Relaxed structures from a DFT study of Al substituting for Ni at the coincidence interface of NiAl(110) with Si-terminated 3C-SiC(111)

They can include metastable forms and reference structures, such as a clean host or a free molecule. Learned potentials proposed many of the starting structures, and made any amorphous part.

A slab (Al61C56Ni59Si56, net moment 2.9 μB), relaxed in r2SCAN with the first 48 atoms held:
232
Lattice="0 8.0993 0 -14.3177 0 0 0 0 33.24" pbc="T T F"
Si -14.271 0.016 14.029
Si -2.995 0.574 14.04
Si -0.983 2.911 14
Si -4.018 3.498 13.998
Si -13.252 5.197 14.044
Si -1.98 5.768 14.022
Si -5.034 6.35 14.031
Si -8.126 6.944 14.022
Si -6.059 1.154 14.105
Si -9.154 1.729 14.142
Si -12.248 2.318 14.051
Si -7.07 4.089 14.058
Si -10.185 4.643 14.057
Si -11.228 7.547 14.056
C -2.678 2.324 14.635
C -5.705 2.917 14.592
C -0.622 4.632 14.622
C -3.672 5.217 14.618
C -12.92 6.954 14.571
C -1.64 7.537 14.625
C -4.682 0.003 14.721
C -10.888 1.192 14.744
C -13.958 1.771 14.692
C -8.787 3.513 14.713
C -11.867 4.051 14.686
C -6.752 5.821 14.674
C -9.829 6.373 14.699
C -7.776 0.564 14.789
Al -10.721 2.905 16.445
Ni -0.546 0.825 16.458
Ni -3.714 1.017 16.47
Al -13.605 2.851 16.503
Al -2.242 3.004 16.506
Al -5.167 3.062 16.527
Ni -9.293 4.966 16.465
Al -13.447 6.874 16.506
Al -2.092 6.977 16.52
Al -7.948 3.015 16.563
Ni -12.108 4.766 16.646
Ni -0.666 4.854 16.634
Ni -3.642 5.084 16.633
Ni -6.503 5.178 16.638
Al -10.624 6.894 16.598
Al -7.863 7.052 16.592
Al -5.022 7.127 16.579
Ni -11.882 0.852 16.651
Ni -6.678 0.978 16.685
Ni -9.283 0.918 16.761
Al -0.636 4.602 4.808
Si -3.036 0.543 6.506
Si -6.113 1.13 6.513
Si -9.179 1.705 6.524
Si -12.245 2.283 6.513
Si -0.988 2.872 6.491
Si -4.062 3.438 6.502
Si -7.137 4.016 6.52
Si -10.196 4.599 6.526
Si -13.277 5.168 6.498
Si -1.999 5.741 6.486
Si -5.084 6.331 6.503
Si -8.152 6.918 6.518
Si -11.22 7.486 6.519
Si -14.287 8.063 6.506
C -7.808 0.56 7.123
C -10.877 1.132 7.12
C -13.945 1.709 7.101
C -2.691 2.288 7.092
C -5.763 2.872 7.113
C -8.833 3.446 7.131
C -11.897 4.027 7.112
C -3.711 5.184 7.089
C -6.785 5.763 7.108
C -9.848 6.344 7.121
C -12.919 6.914 7.104
C -1.669 7.491 7.095
C -4.741 8.077 7.099
C -0.645 4.601 7.2
Si -7.803 0.566 9.026
Si -10.872 1.141 9.024
Si -13.941 1.718 9.005
Si -2.692 2.298 9
Si -5.761 2.877 9.02
Si -8.825 3.453 9.035
Si -11.892 4.032 9.021
Si -0.641 4.611 9.039
Si -3.709 5.191 8.997
Si -6.78 5.771 9.013
Si -9.846 6.351 9.026
Si -12.915 6.923 9.011
Si -1.664 7.499 9.001
Si -4.736 8.083 9.006
C -12.571 0.568 9.631
C -1.326 1.146 9.612
C -4.394 1.723 9.625
C -13.588 3.454 9.636
C -2.347 4.039 9.619
C -5.411 4.624 9.621
C -8.479 5.201 9.64
C -11.543 5.778 9.637
C -0.293 6.359 9.635
C -3.367 6.933 9.616
C -6.435 7.513 9.631
C -9.501 8.097 9.648
C -7.459 2.304 9.657
C -10.524 2.881 9.654
Si -9.5 0.006 11.546
Si -12.573 0.575 11.528
Si -1.327 1.155 11.506
Si -4.391 1.73 11.527
Si -13.589 3.468 11.522
Si -2.344 4.052 11.503
Si -5.405 4.628 11.519
Si -8.472 5.2 11.535
Si -11.544 5.779 11.536
Si -0.289 6.365 11.526
Si -3.357 6.941 11.514
Si -6.424 7.522 11.529
Si -7.451 2.308 11.566
Si -10.519 2.886 11.559
C -14.275 0.021 12.134
C -3.024 0.584 12.137
C -0.979 2.897 12.115
C -4.036 3.478 12.11
C -13.238 5.202 12.136
C -1.99 5.793 12.12
C -5.059 6.376 12.135
C -8.129 6.952 12.147
C -6.089 1.149 12.179
C -9.153 1.736 12.214
C -12.228 2.314 12.162
C -7.105 4.061 12.153
C -10.169 4.631 12.161
C -11.192 7.53 12.159
Al -2.138 0.928 18.434
Al -13.558 0.882 18.501
Al -5.037 0.973 18.534
Ni -0.726 2.917 18.51
Ni -6.503 3.007 18.52
Ni -3.634 2.978 18.47
Al -2.139 4.977 18.55
Ni -12.11 6.945 18.518
Ni -3.552 7.025 18.534
Ni -0.652 6.976 18.459
Ni -12.141 2.878 18.552
Ni -9.334 2.94 18.551
Al -13.573 4.927 18.57
Al -10.705 4.939 18.573
Al -7.904 4.997 18.579
Al -5.033 5.019 18.579
Ni -9.282 7.007 18.614
Ni -6.45 7.058 18.614
Al -10.71 0.9 18.678
Al -7.895 0.951 18.695
Ni -3.553 0.918 20.498
Ni -0.716 0.944 20.496
Al -2.155 2.943 20.542
Ni -12.191 0.934 20.605
Ni -6.418 0.91 20.617
Al -13.605 2.941 20.568
Al -10.739 2.951 20.61
Al -7.875 2.961 20.606
Al -5.009 2.952 20.563
Ni -12.177 4.969 20.579
Ni -9.311 4.982 20.584
Ni -6.434 4.987 20.582
Ni -3.558 4.977 20.579
Ni -0.713 4.966 20.586
Al -13.605 6.999 20.579
Al -10.753 6.991 20.625
Al -7.869 6.998 20.635
Al -4.977 7.008 20.599
Al -2.112 7.008 20.568
Ni -9.31 0.921 20.691
Al -13.626 0.923 22.596
Al -10.761 0.924 22.634
Al -7.849 0.927 22.637
Al -4.974 0.924 22.588
Al -2.139 0.924 22.565
Ni -9.305 2.939 22.637
Ni -6.42 2.941 22.617
Ni -12.183 2.952 22.629
Ni -3.566 2.956 22.598
Ni -0.719 2.955 22.612
Al -13.602 4.979 22.61
Al -10.742 4.978 22.606
Al -7.869 4.97 22.607
Al -4.998 4.973 22.596
Al -2.139 4.975 22.606
Ni -9.303 7.011 22.645
Ni -6.42 6.996 22.637
Ni -12.209 7.01 22.658
Ni -3.54 6.992 22.651
Ni -0.72 6.992 22.678
Ni -12.183 0.909 24.622
Ni -9.301 0.926 24.631
Ni -6.417 0.925 24.626
Ni -3.564 0.907 24.596
Ni -0.725 0.946 24.605
Al -13.598 2.948 24.641
Al -10.742 2.951 24.639
Al -7.861 2.952 24.634
Al -4.994 2.951 24.623
Al -2.158 2.95 24.631
Ni -0.715 4.949 24.624
Ni -12.17 4.986 24.613
Ni -9.301 4.973 24.61
Ni -6.43 4.979 24.612
Ni -3.575 4.995 24.614
Al -10.724 6.997 24.63
Al -7.864 6.998 24.637
Al -5.013 7 24.627
Al -2.105 6.998 24.749
Al -13.643 6.998 24.752
Ni -9.292 2.947 26.543
Ni -6.434 2.951 26.541
Ni -3.616 2.954 26.543
Ni -12.068 6.999 26.547
Ni -3.674 6.999 26.547
Ni -12.133 2.946 26.552
Ni -0.721 2.951 26.57
Ni -9.277 7.003 26.552
Ni -6.456 7.004 26.555
Al -13.569 0.938 26.691
Al -7.863 0.931 26.744
Al -2.188 0.939 26.688
Al -13.556 4.961 26.69
Al -7.868 4.971 26.739
Al -2.185 4.963 26.688
Al -10.717 0.928 26.758
Al -5.017 0.93 26.758
Al -10.711 4.971 26.752
Al -5.029 4.974 26.754

A slab (Al60C56Ni60Si56, net moment 1.9 μB), relaxed in r2SCAN with the first 48 atoms held:
232
Lattice="0 8.0993 0 -14.3177 0 0 0 0 33.24" pbc="T T F"
Si -14.271 0.016 14.029
Si -2.995 0.574 14.04
Si -0.983 2.911 14
Si -4.018 3.498 13.998
Si -13.252 5.197 14.044
Si -1.98 5.768 14.022
Si -5.034 6.35 14.031
Si -8.126 6.944 14.022
Si -6.059 1.154 14.105
Si -9.154 1.729 14.142
Si -12.248 2.318 14.051
Si -7.07 4.089 14.058
Si -10.185 4.643 14.057
Si -11.228 7.547 14.056
C -2.678 2.324 14.635
C -5.705 2.917 14.592
C -0.622 4.632 14.622
C -3.672 5.217 14.618
C -12.92 6.954 14.571
C -1.64 7.537 14.625
C -4.682 0.003 14.721
C -10.888 1.192 14.744
C -13.958 1.771 14.692
C -8.787 3.513 14.713
C -11.867 4.051 14.686
C -6.752 5.821 14.674
C -9.829 6.373 14.699
C -7.776 0.564 14.789
Al -10.721 2.905 16.445
Ni -0.546 0.825 16.458
Ni -3.714 1.017 16.47
Al -13.605 2.851 16.503
Al -2.242 3.004 16.506
Al -5.167 3.062 16.527
Ni -9.293 4.966 16.465
Al -13.447 6.874 16.506
Al -2.092 6.977 16.52
Al -7.948 3.015 16.563
Ni -12.108 4.766 16.646
Ni -0.666 4.854 16.634
Ni -3.642 5.084 16.633
Ni -6.503 5.178 16.638
Al -10.624 6.894 16.598
Al -7.863 7.052 16.592
Al -5.022 7.127 16.579
Ni -11.882 0.852 16.651
Ni -6.678 0.978 16.685
Ni -9.283 0.918 16.761
Si -3.042 0.544 6.503
Si -6.115 1.131 6.514
Si -9.178 1.706 6.527
Si -12.237 2.282 6.518
Si -0.994 2.859 6.505
Si -4.072 3.437 6.508
Si -7.138 4.016 6.524
Si -10.189 4.599 6.529
Si -13.256 5.172 6.512
Si -2.015 5.748 6.5
Si -5.09 6.333 6.505
Si -8.151 6.918 6.52
Si -11.214 7.49 6.52
Si -14.284 8.065 6.506
C -7.808 0.56 7.126
C -10.874 1.133 7.127
C -13.941 1.711 7.104
C -2.697 2.289 7.098
C -5.767 2.871 7.121
C -8.83 3.446 7.137
C -11.888 4.025 7.122
C -0.642 4.603 7.099
C -3.718 5.184 7.096
C -6.787 5.763 7.113
C -9.846 6.345 7.125
C -12.914 6.918 7.111
C -1.67 7.493 7.096
C -4.743 8.077 7.102
Si -7.803 0.567 9.029
Si -10.869 1.142 9.028
Si -13.94 1.717 9.008
Si -2.695 2.296 9.002
Si -5.763 2.876 9.024
Si -8.825 3.453 9.039
Si -11.887 4.032 9.025
Si -0.64 4.612 9.001
Si -3.713 5.192 9.001
Si -6.781 5.771 9.016
Si -9.844 6.352 9.028
Si -12.912 6.925 9.014
Si -1.666 7.501 9.001
Si -4.737 8.083 9.007
C -12.57 0.569 9.635
C -1.327 1.146 9.613
C -4.396 1.723 9.628
C -13.591 3.458 9.622
C -2.342 4.042 9.605
C -5.413 4.623 9.626
C -8.479 5.201 9.643
C -11.542 5.779 9.639
C -0.294 6.355 9.62
C -3.368 6.934 9.616
C -6.436 7.513 9.634
C -7.46 2.304 9.662
C -10.523 2.88 9.66
C -9.501 8.096 9.651
Si -9.499 0.006 11.548
Si -12.574 0.575 11.53
Si -1.327 1.154 11.507
Si -4.392 1.73 11.529
Si -13.593 3.471 11.516
Si -2.34 4.053 11.497
Si -5.405 4.628 11.521
Si -8.472 5.2 11.537
Si -11.544 5.78 11.538
Si -0.29 6.361 11.52
Si -3.358 6.942 11.515
Si -6.424 7.523 11.53
Si -7.451 2.308 11.568
Si -10.519 2.886 11.562
C -14.276 0.018 12.13
C -3.024 0.584 12.138
C -0.978 2.897 12.112
C -4.033 3.479 12.106
C -13.238 5.202 12.133
C -1.99 5.793 12.117
C -5.059 6.376 12.136
C -8.129 6.953 12.148
C -6.089 1.149 12.181
C -9.153 1.736 12.216
C -12.23 2.316 12.159
C -7.105 4.06 12.155
C -10.169 4.632 12.163
C -11.192 7.531 12.16
Al -2.14 0.928 18.433
Al -13.555 0.882 18.5
Al -5.041 0.973 18.535
Ni -0.726 2.916 18.514
Ni -6.505 3.006 18.52
Ni -3.637 2.977 18.472
Al -2.143 4.975 18.548
Ni -12.105 6.944 18.514
Ni -3.558 7.025 18.528
Ni -0.651 6.975 18.45
Ni -12.136 2.878 18.555
Ni -9.332 2.939 18.552
Al -13.569 4.925 18.568
Al -10.701 4.937 18.573
Al -7.903 4.996 18.581
Al -5.036 5.017 18.58
Ni -9.277 7.006 18.615
Ni -6.454 7.057 18.616
Al -10.706 0.899 18.679
Al -7.895 0.951 18.699
Ni -3.56 0.917 20.499
Ni -0.715 0.934 20.488
Al -2.153 2.94 20.545
Al -2.122 7.006 20.547
Ni -12.184 0.934 20.606
Ni -6.421 0.909 20.625
Al -13.606 2.938 20.571
Al -10.737 2.949 20.616
Al -5.011 2.95 20.569
Al -7.874 2.958 20.614
Ni -12.17 4.964 20.578
Ni -9.307 4.977 20.59
Ni -6.437 4.983 20.588
Ni -3.565 4.971 20.579
Ni -0.712 4.97 20.574
Al -13.594 6.996 20.558
Al -10.743 6.988 20.622
Al -7.868 6.996 20.647
Al -4.986 7.006 20.596
Ni -9.306 0.919 20.698
Al -13.625 0.922 22.589
Al -10.76 0.924 22.644
Al -7.849 0.922 22.649
Al -4.975 0.923 22.597
Al -2.139 0.922 22.558
Ni -12.187 2.949 22.64
Ni -9.305 2.935 22.647
Ni -6.419 2.938 22.627
Ni -3.561 2.953 22.608
Ni -0.719 2.953 22.619
Al -13.602 4.975 22.6
Al -10.741 4.973 22.615
Al -7.868 4.968 22.618
Al -4.998 4.968 22.605
Al -2.138 4.972 22.596
Ni -12.189 7.008 22.631
Ni -3.557 6.989 22.626
Ni -0.718 6.991 22.606
Ni -9.308 7.008 22.664
Ni -6.416 6.993 22.656
Ni -12.193 0.924 24.631
Ni -9.305 0.92 24.642
Ni -6.412 0.919 24.634
Ni -3.556 0.922 24.605
Ni -0.723 0.923 24.603
Al -13.611 2.946 24.646
Al -7.86 2.949 24.649
Al -4.994 2.948 24.638
Al -2.144 2.947 24.635
Ni -12.179 4.966 24.621
Ni -9.305 4.972 24.619
Ni -6.425 4.978 24.621
Ni -3.564 4.975 24.621
Ni -0.716 4.965 24.621
Al -13.609 6.994 24.64
Al -2.136 6.996 24.636
Al -10.742 2.948 24.654
Al -10.749 6.994 24.656
Al -7.864 6.995 24.662
Al -4.988 6.997 24.653
Ni -12.178 2.942 26.561
Ni -9.3 2.943 26.556
Ni -6.425 2.948 26.555
Ni -3.569 2.949 26.553
Ni -0.721 2.947 26.558
Ni -12.182 6.995 26.56
Ni -9.308 7 26.562
Ni -6.424 7 26.565
Ni -3.558 6.995 26.561
Ni -0.714 6.993 26.555
Al -13.613 0.921 26.748
Al -10.744 0.922 26.747
Al -7.862 0.923 26.745
Al -4.989 0.923 26.746
Al -2.141 0.922 26.743
Al -13.601 4.969 26.744
Al -10.737 4.97 26.742
Al -7.868 4.971 26.741
Al -5.001 4.972 26.743
Al -2.141 4.971 26.743

A slab (Al60C56Ni60Si56, net moment 13.5 μB), relaxed in r2SCAN with the first 48 atoms held:
232
Lattice="0 8.0993 0 -14.3177 0 0 0 0 33.24" pbc="T T F"
Si -14.271 0.016 14.029
Si -2.995 0.574 14.04
Si -0.983 2.911 14
Si -4.018 3.498 13.998
Si -13.252 5.197 14.044
Si -1.979 5.768 14.022
Si -5.033 6.35 14.031
Si -8.126 6.945 14.022
Si -6.058 1.154 14.105
Si -9.154 1.729 14.142
Si -12.247 2.319 14.051
Si -7.07 4.09 14.058
Si -10.184 4.644 14.057
Si -11.228 7.547 14.056
C -2.678 2.325 14.635
C -5.705 2.917 14.592
C -0.622 4.632 14.622
C -3.672 5.217 14.618
C -12.919 6.954 14.571
C -1.639 7.537 14.625
C -4.682 0.003 14.721
C -10.887 1.192 14.744
C -13.958 1.772 14.692
C -8.787 3.513 14.713
C -11.867 4.051 14.686
C -6.751 5.821 14.674
C -9.829 6.373 14.699
C -7.776 0.565 14.789
Al -10.721 2.905 16.445
Ni -0.546 0.825 16.458
Ni -3.714 1.017 16.47
Al -13.605 2.851 16.503
Al -2.242 3.004 16.506
Al -5.167 3.062 16.527
Ni -9.293 4.966 16.465
Al -13.447 6.874 16.506
Al -2.092 6.977 16.52
Al -7.947 3.015 16.562
Ni -12.108 4.767 16.646
Ni -0.666 4.855 16.634
Ni -3.642 5.084 16.634
Ni -6.502 5.178 16.638
Al -10.624 6.895 16.598
Al -7.863 7.053 16.592
Al -5.022 7.127 16.578
Ni -11.882 0.852 16.651
Ni -6.678 0.979 16.685
Ni -9.283 0.918 16.761
Si -3.042 0.544 6.5
Si -6.113 1.128 6.512
Si -9.175 1.709 6.521
Si -12.237 2.284 6.515
Si -0.993 2.858 6.503
Si -4.07 3.438 6.506
Si -7.135 4.019 6.519
Si -10.192 4.599 6.524
Si -13.256 5.174 6.511
Si -2.016 5.751 6.498
Si -5.09 6.333 6.503
Si -8.154 6.916 6.517
Si -11.215 7.493 6.516
Si -14.284 8.065 6.504
C -7.808 0.559 7.125
C -10.872 1.136 7.126
C -13.941 1.709 7.106
C -2.697 2.289 7.099
C -5.767 2.87 7.12
C -8.829 3.449 7.134
C -11.891 4.026 7.123
C -0.644 4.603 7.098
C -3.719 5.183 7.098
C -6.787 5.764 7.114
C -9.85 6.344 7.125
C -12.915 6.918 7.112
C -1.67 7.495 7.097
C -4.742 8.076 7.104
Si -7.803 0.566 9.028
Si -10.869 1.142 9.028
Si -13.94 1.716 9.009
Si -2.695 2.296 9.003
Si -5.763 2.876 9.024
Si -8.824 3.454 9.037
Si -11.888 4.032 9.027
Si -0.64 4.611 9.002
Si -3.713 5.191 9.002
Si -6.781 5.772 9.017
Si -9.845 6.351 9.027
Si -12.912 6.924 9.015
Si -1.666 7.501 9.002
Si -4.737 8.082 9.009
C -12.569 0.569 9.634
C -1.326 1.146 9.613
C -4.396 1.723 9.628
C -13.591 3.458 9.622
C -2.342 4.041 9.605
C -5.413 4.623 9.625
C -8.479 5.202 9.642
C -11.542 5.778 9.64
C -0.294 6.355 9.62
C -3.367 6.933 9.616
C -6.435 7.513 9.634
C -9.501 8.096 9.649
C -7.46 2.304 9.66
C -10.522 2.881 9.658
Si -9.499 0.006 11.547
Si -12.573 0.575 11.53
Si -1.327 1.154 11.508
Si -4.391 1.73 11.529
Si -13.593 3.47 11.517
Si -2.339 4.053 11.498
Si -5.405 4.628 11.521
Si -8.472 5.2 11.536
Si -11.544 5.78 11.538
Si -0.29 6.361 11.52
Si -3.358 6.941 11.515
Si -6.424 7.523 11.53
Si -7.451 2.308 11.567
Si -10.518 2.886 11.561
C -14.276 0.018 12.129
C -3.024 0.584 12.137
C -0.978 2.897 12.111
C -4.032 3.479 12.106
C -13.238 5.202 12.132
C -1.989 5.793 12.116
C -5.059 6.376 12.135
C -8.129 6.953 12.147
C -6.089 1.149 12.18
C -9.153 1.736 12.214
C -12.23 2.316 12.158
C -7.105 4.06 12.153
C -10.169 4.632 12.162
C -11.192 7.531 12.16
Al -2.141 0.927 18.433
Al -13.555 0.882 18.5
Al -5.041 0.972 18.535
Ni -0.726 2.916 18.514
Ni -6.505 3.006 18.52
Ni -3.637 2.977 18.472
Al -2.143 4.975 18.548
Ni -12.105 6.944 18.514
Ni -3.558 7.025 18.528
Ni -0.651 6.975 18.45
Ni -12.136 2.877 18.555
Ni -9.332 2.939 18.552
Al -13.569 4.924 18.568
Al -10.701 4.937 18.573
Al -7.903 4.995 18.581
Al -5.036 5.017 18.581
Ni -9.277 7.006 18.615
Ni -6.454 7.057 18.615
Al -10.706 0.899 18.679
Al -7.895 0.951 18.699
Ni -3.56 0.916 20.5
Ni -0.716 0.934 20.488
Al -2.153 2.94 20.545
Al -2.122 7.005 20.547
Ni -12.184 0.933 20.606
Ni -6.421 0.908 20.625
Al -13.606 2.938 20.57
Al -10.736 2.948 20.616
Al -5.012 2.949 20.569
Al -7.874 2.958 20.614
Ni -12.17 4.963 20.578
Ni -9.307 4.977 20.59
Ni -6.437 4.982 20.588
Ni -3.565 4.971 20.58
Ni -0.712 4.969 20.573
Al -13.594 6.996 20.558
Al -10.743 6.987 20.622
Al -7.868 6.995 20.647
Al -4.986 7.005 20.596
Ni -9.306 0.919 20.698
Al -13.625 0.921 22.588
Al -10.76 0.923 22.644
Al -7.849 0.921 22.649
Al -4.975 0.922 22.597
Al -2.139 0.921 22.558
Ni -12.187 2.948 22.639
Ni -9.305 2.934 22.647
Ni -6.419 2.937 22.627
Ni -3.561 2.952 22.608
Ni -0.719 2.952 22.619
Al -13.602 4.974 22.6
Al -10.741 4.972 22.615
Al -7.868 4.967 22.618
Al -4.998 4.967 22.605
Al -2.138 4.971 22.596
Ni -12.189 7.007 22.632
Ni -3.557 6.988 22.626
Ni -0.718 6.99 22.606
Ni -9.308 7.007 22.664
Ni -6.416 6.992 22.656
Ni -12.193 0.922 24.631
Ni -9.305 0.919 24.642
Ni -6.412 0.918 24.634
Ni -3.556 0.92 24.605
Ni -0.724 0.922 24.603
Al -13.611 2.945 24.646
Al -7.86 2.948 24.649
Al -4.994 2.947 24.638
Al -2.144 2.945 24.635
Ni -12.179 4.964 24.621
Ni -9.305 4.971 24.619
Ni -6.426 4.977 24.621
Ni -3.564 4.974 24.621
Ni -0.716 4.964 24.621
Al -13.61 6.993 24.64
Al -2.135 6.994 24.637
Al -10.742 2.947 24.654
Al -10.749 6.992 24.656
Al -7.864 6.994 24.663
Al -4.988 6.995 24.653
Ni -12.179 2.941 26.561
Ni -9.3 2.941 26.556
Ni -6.425 2.946 26.554
Ni -3.569 2.948 26.553
Ni -0.721 2.946 26.558
Ni -12.181 6.994 26.56
Ni -9.308 6.998 26.562
Ni -6.424 6.999 26.565
Ni -3.559 6.994 26.561
Ni -0.714 6.992 26.557
Al -13.613 0.92 26.748
Al -10.744 0.921 26.747
Al -7.862 0.921 26.745
Al -4.989 0.922 26.746
Al -2.141 0.921 26.744
Al -13.601 4.968 26.744
Al -10.737 4.968 26.742
Al -7.868 4.97 26.741
Al -5.001 4.971 26.743
Al -2.141 4.969 26.743

A slab (Al61C56Ni59Si56, net moment 13.5 μB), relaxed in r2SCAN with the first 48 atoms held:
232
Lattice="0 8.0993 0 -14.3177 0 0 0 0 33.24" pbc="T T F"
Si -14.271 0.016 14.029
Si -2.995 0.574 14.04
Si -0.983 2.911 14
Si -4.018 3.498 13.998
Si -13.252 5.197 14.044
Si -1.98 5.768 14.022
Si -5.034 6.35 14.031
Si -8.126 6.944 14.022
Si -6.059 1.154 14.105
Si -9.154 1.729 14.142
Si -12.248 2.318 14.051
Si -7.07 4.089 14.058
Si -10.185 4.643 14.057
Si -11.228 7.547 14.056
C -2.678 2.324 14.635
C -5.705 2.917 14.592
C -0.622 4.632 14.622
C -3.672 5.217 14.618
C -12.92 6.954 14.571
C -1.64 7.537 14.625
C -4.682 0.003 14.721
C -10.888 1.192 14.744
C -13.958 1.771 14.692
C -8.787 3.513 14.713
C -11.867 4.051 14.686
C -6.752 5.821 14.674
C -9.829 6.373 14.699
C -7.776 0.564 14.789
Al -10.721 2.905 16.445
Ni -0.546 0.825 16.458
Ni -3.714 1.017 16.47
Al -13.605 2.851 16.503
Al -2.242 3.004 16.506
Al -5.167 3.062 16.527
Ni -9.293 4.966 16.465
Al -13.447 6.874 16.506
Al -2.092 6.977 16.52
Al -7.948 3.015 16.563
Ni -12.108 4.766 16.646
Ni -0.666 4.854 16.634
Ni -3.642 5.084 16.633
Ni -6.503 5.178 16.638
Al -10.624 6.894 16.598
Al -7.863 7.052 16.592
Al -5.022 7.127 16.579
Ni -11.882 0.852 16.651
Ni -6.678 0.978 16.685
Ni -9.283 0.918 16.761
Si -3.042 0.544 6.5
Si -6.113 1.128 6.512
Si -9.175 1.709 6.521
Si -12.237 2.284 6.515
Si -0.993 2.858 6.503
Si -4.07 3.438 6.506
Si -7.135 4.019 6.519
Si -10.193 4.599 6.524
Si -13.256 5.174 6.51
Si -2.016 5.751 6.498
Si -5.09 6.333 6.503
Si -8.154 6.916 6.517
Si -11.215 7.493 6.516
Si -14.284 8.065 6.504
C -7.809 0.558 7.125
C -10.872 1.135 7.125
C -13.941 1.709 7.106
C -2.697 2.289 7.099
C -5.767 2.87 7.119
C -8.83 3.448 7.134
C -11.891 4.026 7.123
C -0.644 4.603 7.098
C -3.719 5.183 7.097
C -6.787 5.764 7.114
C -9.85 6.344 7.125
C -12.915 6.918 7.112
C -1.67 7.495 7.097
C -4.742 8.076 7.104
Si -7.803 0.566 9.028
Si -10.869 1.142 9.027
Si -13.94 1.716 9.009
Si -2.695 2.296 9.003
Si -5.763 2.875 9.024
Si -8.824 3.454 9.037
Si -11.888 4.032 9.027
Si -0.64 4.611 9.002
Si -3.714 5.191 9.002
Si -6.781 5.772 9.017
Si -9.845 6.351 9.027
Si -12.912 6.924 9.015
Si -1.666 7.501 9.002
Si -4.737 8.082 9.008
C -12.569 0.569 9.634
C -1.327 1.146 9.613
C -4.396 1.723 9.628
C -13.592 3.458 9.622
C -2.342 4.041 9.605
C -5.414 4.623 9.625
C -8.479 5.201 9.642
C -11.542 5.778 9.64
C -0.294 6.355 9.619
C -3.367 6.933 9.616
C -6.436 7.513 9.633
C -9.501 8.096 9.649
C -7.46 2.304 9.659
C -10.522 2.881 9.658
Si -9.499 0.006 11.547
Si -12.573 0.575 11.53
Si -1.327 1.154 11.508
Si -4.392 1.73 11.529
Si -13.593 3.47 11.517
Si -2.339 4.053 11.498
Si -5.406 4.628 11.521
Si -8.472 5.2 11.536
Si -11.544 5.78 11.538
Si -0.29 6.361 11.52
Si -3.358 6.941 11.515
Si -6.425 7.523 11.53
Si -7.451 2.308 11.567
Si -10.519 2.886 11.561
C -14.276 0.018 12.129
C -3.024 0.584 12.137
C -0.978 2.897 12.111
C -4.033 3.479 12.106
C -13.238 5.202 12.132
C -1.989 5.793 12.116
C -5.059 6.376 12.135
C -8.129 6.952 12.147
C -6.089 1.149 12.18
C -9.153 1.736 12.214
C -12.23 2.316 12.158
C -7.105 4.06 12.154
C -10.169 4.632 12.162
C -11.192 7.531 12.16
Al -2.139 0.926 18.434
Al -13.556 0.881 18.5
Al -5.041 0.972 18.535
Ni -9.331 2.94 18.548
Ni -0.726 2.916 18.512
Ni -6.507 3.007 18.516
Ni -3.637 2.977 18.469
Al -2.143 4.976 18.548
Ni -12.105 6.945 18.517
Ni -3.557 7.025 18.533
Ni -0.651 6.975 18.455
Ni -12.135 2.877 18.551
Al -13.57 4.927 18.567
Al -10.701 4.938 18.573
Al -7.903 4.997 18.581
Al -5.036 5.018 18.58
Ni -9.278 7.007 18.62
Ni -6.454 7.057 18.62
Al -10.706 0.899 18.679
Al -7.895 0.95 18.699
Ni -3.563 0.917 20.501
Ni -0.715 0.94 20.495
Al -2.158 2.941 20.534
Ni -12.182 0.935 20.607
Ni -6.422 0.906 20.626
Al -13.6 2.939 20.56
Al -10.735 2.95 20.611
Al -7.874 2.959 20.605
Al -5.014 2.951 20.563
Ni -12.168 4.966 20.579
Ni -9.306 4.981 20.591
Ni -6.438 4.985 20.589
Ni -3.566 4.974 20.58
Ni -0.712 4.966 20.578
Al -13.594 6.997 20.564
Al -10.744 6.989 20.625
Al -4.986 7.006 20.6
Al -2.122 7.006 20.553
Ni -9.306 0.917 20.699
Al -7.868 6.997 20.655
Al -13.624 0.922 22.592
Al -10.761 0.924 22.648
Al -4.975 0.923 22.601
Al -2.139 0.922 22.563
Ni -12.189 2.95 22.621
Ni -9.299 2.937 22.63
Ni -6.426 2.94 22.608
Ni -3.558 2.955 22.587
Ni -0.719 2.954 22.581
Al -13.603 4.978 22.604
Al -10.742 4.976 22.619
Al -7.869 4.973 22.621
Al -4.998 4.97 22.609
Al -2.138 4.975 22.6
Ni -12.182 7.008 22.64
Ni -3.565 6.989 22.634
Ni -0.718 6.993 22.608
Al -7.85 0.921 22.651
Ni -9.319 7.01 22.672
Ni -6.405 6.995 22.665
Ni -12.194 0.911 24.642
Ni -9.307 0.911 24.646
Ni -6.411 0.91 24.638
Ni -3.554 0.908 24.617
Ni -0.723 0.933 24.609
Al -13.595 2.948 24.625
Al -5.011 2.949 24.6
Al -2.158 2.948 24.613
Al -10.725 2.951 24.616
Al -7.861 2.95 24.638
Ni -12.182 4.981 24.633
Ni -9.308 4.984 24.623
Ni -6.424 4.989 24.626
Ni -3.562 4.988 24.632
Ni -0.715 4.961 24.631
Al -13.629 6.996 24.637
Al -2.117 6.997 24.633
Al -10.767 6.995 24.699
Al -7.864 6.996 24.654
Al -4.97 6.998 24.696
Ni -12.058 2.942 26.542
Ni -9.299 2.943 26.546
Ni -6.428 2.948 26.543
Ni -3.686 2.948 26.531
Ni -0.721 2.947 26.513
Ni -12.313 6.995 26.612
Ni -9.272 7 26.572
Ni -6.46 6.999 26.576
Ni -3.43 6.994 26.611
Al -13.555 1.057 26.737
Al -2.198 1.055 26.729
Al -13.543 4.833 26.735
Al -2.2 4.834 26.733
Al -10.722 4.999 26.749
Al -7.868 4.96 26.75
Al -5.015 5 26.75
Al -10.729 0.892 26.754
Al -7.862 0.934 26.754
Al -5.005 0.893 26.753
Al -0.713 6.991 27.089
